Relaxed surfaces of Pm6HgSe4 (Cmcm)

Miller indices refer to the conventional cell with roughly a = 4.2 Å, b = 13.9 Å, c = 21.4 Å. A slab's termination, or an adsorbate's site, needn't be the most stable one. Unless it was free, the lattice is the bulk crystal's, which may come from another functional.

A (130) slab with N added as an adsorbate (6 Hg, 1 N, 36 Pm and 24 Se atoms), relaxed in RPBE with the first 42 atoms held:
67
Lattice="9.4178 0 0 0 21.6476 0 0 0 24.9334" pbc="T T F"
Hg 1.573 16.236 6.632
Pm 4.782 16.236 6.991
Se 5.633 13.429 7.063
Se 5.633 19.042 7.063
Pm 8.454 14.313 7.259
Pm 8.454 18.158 7.259
Se 0.054 11.608 7.63
Se 0.054 20.864 7.63
Pm 2.824 12.678 7.754
Pm 2.824 19.793 7.754
Se 3.783 0.906 8.167
Se 3.783 9.917 8.167
Pm 6.649 10.882 8.278
Pm 6.649 21.589 8.278
Se 7.582 2.764 8.738
Se 7.582 8.06 8.738
Pm 0.976 1.759 8.811
Pm 0.976 9.065 8.811
Pm 4.735 3.448 9.29
Pm 4.735 7.375 9.29
Hg 2.209 5.412 9.547
Hg 8.28 16.236 9.644
Pm 8.447 5.412 9.732
Pm 2.106 16.236 9.661
Pm 5.682 14.37 10.138
Pm 5.682 18.101 10.138
Se 2.825 13.491 10.434
Se 2.825 18.98 10.434
Pm 9.369 12.722 10.617
Pm 9.369 19.75 10.617
Se 6.614 11.647 10.982
Se 6.614 20.825 10.982
Pm 3.767 0 11.217
Pm 3.767 10.824 11.217
Se 0.919 0.823 11.451
Se 0.919 10.001 11.451
Pm 7.582 1.898 11.816
Pm 7.582 8.926 11.816
Se 4.708 2.667 12
Se 4.708 8.156 12
Pm 1.851 3.546 12.295
Pm 1.851 7.277 12.295
N 1.67 16.236 12.292
Pm 8.864 16.236 12.667
Pm 5.421 5.412 12.774
Hg 8.666 5.412 12.783
Hg 5.458 16.236 12.879
Pm 2.729 14.383 13.086
Pm 2.729 18.088 13.086
Pm 6.517 12.588 13.616
Pm 6.517 19.884 13.616
Se 9.345 13.531 13.748
Se 9.345 18.94 13.748
Pm 0.903 0.097 14.162
Pm 0.903 10.727 14.162
Se 3.747 11.726 14.26
Se 3.747 20.746 14.26
Pm 4.702 1.855 14.676
Pm 4.702 8.969 14.676
Se 7.478 0.783 14.794
Se 7.478 10.041 14.794
Pm 8.49 3.497 15.169
Pm 8.49 7.327 15.169
Se 1.904 2.62 15.376
Se 1.904 8.204 15.376
Pm 2.762 5.412 15.451
Hg 5.962 5.412 15.804

A (130) slab with N added as an adsorbate (6 Hg, 1 N, 36 Pm and 24 Se atoms), relaxed in RPBE with the first 42 atoms held:
67
Lattice="9.4178 0 0 0 21.6476 0 0 0 24.9334" pbc="T T F"
Hg 1.573 16.236 6.632
Pm 4.782 16.236 6.991
Se 5.633 13.429 7.063
Se 5.633 19.042 7.063
Pm 8.454 14.313 7.259
Pm 8.454 18.158 7.259
Se 0.054 11.608 7.63
Se 0.054 20.864 7.63
Pm 2.824 12.678 7.754
Pm 2.824 19.793 7.754
Se 3.783 0.906 8.167
Se 3.783 9.917 8.167
Pm 6.649 10.882 8.278
Pm 6.649 21.589 8.278
Se 7.582 2.764 8.738
Se 7.582 8.06 8.738
Pm 0.976 1.759 8.811
Pm 0.976 9.065 8.811
Pm 4.735 3.448 9.29
Pm 4.735 7.375 9.29
Hg 2.209 5.412 9.547
Hg 8.28 16.236 9.644
Pm 8.447 5.412 9.732
Pm 2.106 16.236 9.661
Pm 5.682 14.37 10.138
Pm 5.682 18.101 10.138
Se 2.825 13.491 10.434
Se 2.825 18.98 10.434
Pm 9.369 12.722 10.617
Pm 9.369 19.75 10.617
Se 6.614 11.647 10.982
Se 6.614 20.825 10.982
Pm 3.767 0 11.217
Pm 3.767 10.824 11.217
Se 0.919 0.823 11.451
Se 0.919 10.001 11.451
Pm 7.582 1.898 11.816
Pm 7.582 8.926 11.816
Se 4.708 2.667 12
Se 4.708 8.156 12
Pm 1.851 3.546 12.295
Pm 1.851 7.277 12.295
Pm 5.573 5.412 12.615
Pm 8.495 16.235 12.691
Hg 8.708 5.412 12.791
Hg 5.321 16.236 12.892
Pm 2.809 14.276 13.138
Pm 2.808 18.195 13.138
Pm 6.554 12.599 13.612
Pm 6.554 19.872 13.612
Se 9.361 13.614 13.701
Se 9.361 18.857 13.7
Pm 0.869 -0.001 14.124
Pm 0.87 10.825 14.124
Se 3.754 11.727 14.261
Se 3.754 20.743 14.261
Pm 4.704 1.86 14.685
Pm 4.705 8.961 14.687
Se 7.469 0.795 14.782
Se 7.47 10.03 14.782
Se 1.881 2.519 15.294
Se 1.881 8.305 15.295
Pm 8.51 3.612 15.407
Pm 8.511 7.214 15.407
Hg 5.555 5.427 15.683
Pm 2.188 5.412 15.751
N 0.031 5.412 16.32

A (130) slab (6 Hg, 36 Pm and 24 Se atoms), relaxed in RPBE with the first 42 atoms held:
66
Lattice="9.4178 0 0 0 21.6476 0 0 0 24.9334" pbc="T T F"
Hg 1.573 16.236 6.632
Pm 4.782 16.236 6.991
Se 5.633 13.429 7.063
Se 5.633 19.042 7.063
Pm 8.454 14.313 7.259
Pm 8.454 18.158 7.259
Se 0.054 11.608 7.63
Se 0.054 20.864 7.63
Pm 2.824 12.678 7.754
Pm 2.824 19.793 7.754
Se 3.783 0.906 8.167
Se 3.783 9.917 8.167
Pm 6.649 10.882 8.278
Pm 6.649 21.589 8.278
Se 7.582 2.764 8.738
Se 7.582 8.06 8.738
Pm 0.976 1.759 8.811
Pm 0.976 9.065 8.811
Pm 4.735 3.448 9.29
Pm 4.735 7.375 9.29
Hg 2.209 5.412 9.547
Hg 8.28 16.236 9.644
Pm 8.447 5.412 9.732
Pm 2.106 16.236 9.661
Pm 5.682 14.37 10.138
Pm 5.682 18.101 10.138
Se 2.825 13.491 10.434
Se 2.825 18.98 10.434
Pm 9.369 12.722 10.617
Pm 9.369 19.75 10.617
Se 6.614 11.647 10.982
Se 6.614 20.825 10.982
Pm 3.767 0 11.217
Pm 3.767 10.824 11.217
Se 0.919 0.823 11.451
Se 0.919 10.001 11.451
Pm 7.582 1.898 11.816
Pm 7.582 8.926 11.816
Se 4.708 2.667 12
Se 4.708 8.156 12
Pm 1.851 3.546 12.295
Pm 1.851 7.277 12.295
Pm 8.539 16.236 12.7
Pm 5.425 5.412 12.766
Hg 8.665 5.412 12.791
Hg 5.355 16.236 12.894
Pm 2.81 14.277 13.14
Pm 2.81 18.195 13.14
Pm 6.567 12.585 13.619
Pm 6.567 19.887 13.619
Se 9.38 13.587 13.699
Se 9.38 18.884 13.699
Pm 0.895 0.055 14.151
Pm 0.895 10.768 14.151
Se 3.757 11.733 14.264
Se 3.757 20.738 14.264
Pm 4.714 1.849 14.676
Pm 4.714 8.975 14.676
Se 7.486 0.783 14.811
Se 7.486 10.041 14.811
Pm 8.503 3.49 15.17
Pm 8.503 7.334 15.17
Se 1.908 2.608 15.366
Pm 2.762 5.412 15.438
Se 1.908 8.215 15.366
Hg 5.971 5.412 15.791
